Relaxed surfaces of KSrBe2B2O6F (P63/m)

Miller indices refer to the conventional cell with roughly a = 4.8 Å, c = 15.1 Å. A slab's termination, or an adsorbate's site, needn't be the most stable one. Unless it was free, the lattice is the bulk crystal's, which may come from another functional.

A (0001) slab (4 B, 4 Be, 2 F, 2 K, 12 O and 2 Sr atoms), relaxed in r2SCAN with the first 13 atoms held:
26
Lattice="4.7729 0 0 -2.3864 4.1334 0 0 0 28.9489" pbc="T T F"
Sr 0 0 11.547
O -0.879 1.699 13.209
O 1.355 2.523 13.209
B 0 2.756 13.236
O -0.476 4.045 13.209
Be 2.386 1.378 13.635
K 0 0 15.314
F 2.386 1.378 15.314
Be 2.386 1.378 16.994
O -0.879 1.699 17.42
O 1.355 2.523 17.42
B 0 2.756 17.392
O -0.476 4.045 17.42
F 0 2.756 7.774
K 0 0 7.872
Be 0 2.756 9.393
B 2.386 1.378 9.848
O 2.872 0.091 9.869
O 1.029 1.6 9.869
O 3.258 2.442 9.869
Sr 0 0 19.094
O 2.819 0.079 20.675
B 2.386 1.378 20.729
O 1.046 1.653 20.675
O 3.295 2.401 20.675
Be 0 2.756 20.834

A (0001) slab (8 B, 8 Be, 4 F, 4 K, 24 O and 4 Sr atoms), relaxed in r2SCAN:
52
Lattice="4.7729 0 0 0 8.2669 0 0 0 30.6285" pbc="T T F"
F 2.341 7.122 7.844
K 4.729 8.012 7.88
Be 2.396 6.89 9.406
O 0.992 1.583 9.757
Be 4.742 2.738 9.843
O 3.468 5.783 9.82
B 2.362 1.364 9.876
O 3.236 2.425 9.904
B 0.013 5.483 9.92
O 2.822 0.09 10.036
O 0.943 6.485 9.953
O 0.404 4.17 10.142
Sr 2.486 4.26 11.527
Sr 0.067 8.205 11.569
O 1.378 2.53 13.08
O 3.925 1.688 13.167
B 0.025 2.753 13.22
O 1.492 5.846 13.231
O 3.729 6.628 13.172
O 4.304 4.029 13.333
B 2.381 6.893 13.261
O 1.922 8.183 13.282
Be 2.406 1.41 13.594
Be 4.769 5.516 13.679
K 4.74 0.03 15.315
F 2.369 1.496 15.279
K 2.354 4.164 15.314
F 4.755 5.629 15.349
Be 2.383 1.382 16.95
Be 0.02 5.543 17.035
O 4.309 4.05 17.346
O 1.918 8.162 17.295
O 3.878 1.712 17.398
B 4.768 2.76 17.368
B 2.411 6.887 17.408
O 1.343 2.494 17.456
O 1.539 5.821 17.461
O 3.765 6.663 17.548
Sr 0.1 0.127 19.101
Sr 2.454 4.071 19.059
O 2.79 0.037 20.486
O 0.436 4.223 20.593
B 2.399 1.349 20.708
O 3.329 2.352 20.676
O 0.85 6.558 20.724
O 1.081 1.65 20.808
B 4.749 5.497 20.753
Be 2.355 6.871 20.785
O 3.379 5.716 20.871
Be 0.009 2.757 21.223
K 2.343 3.878 22.748
F 4.727 2.989 22.784
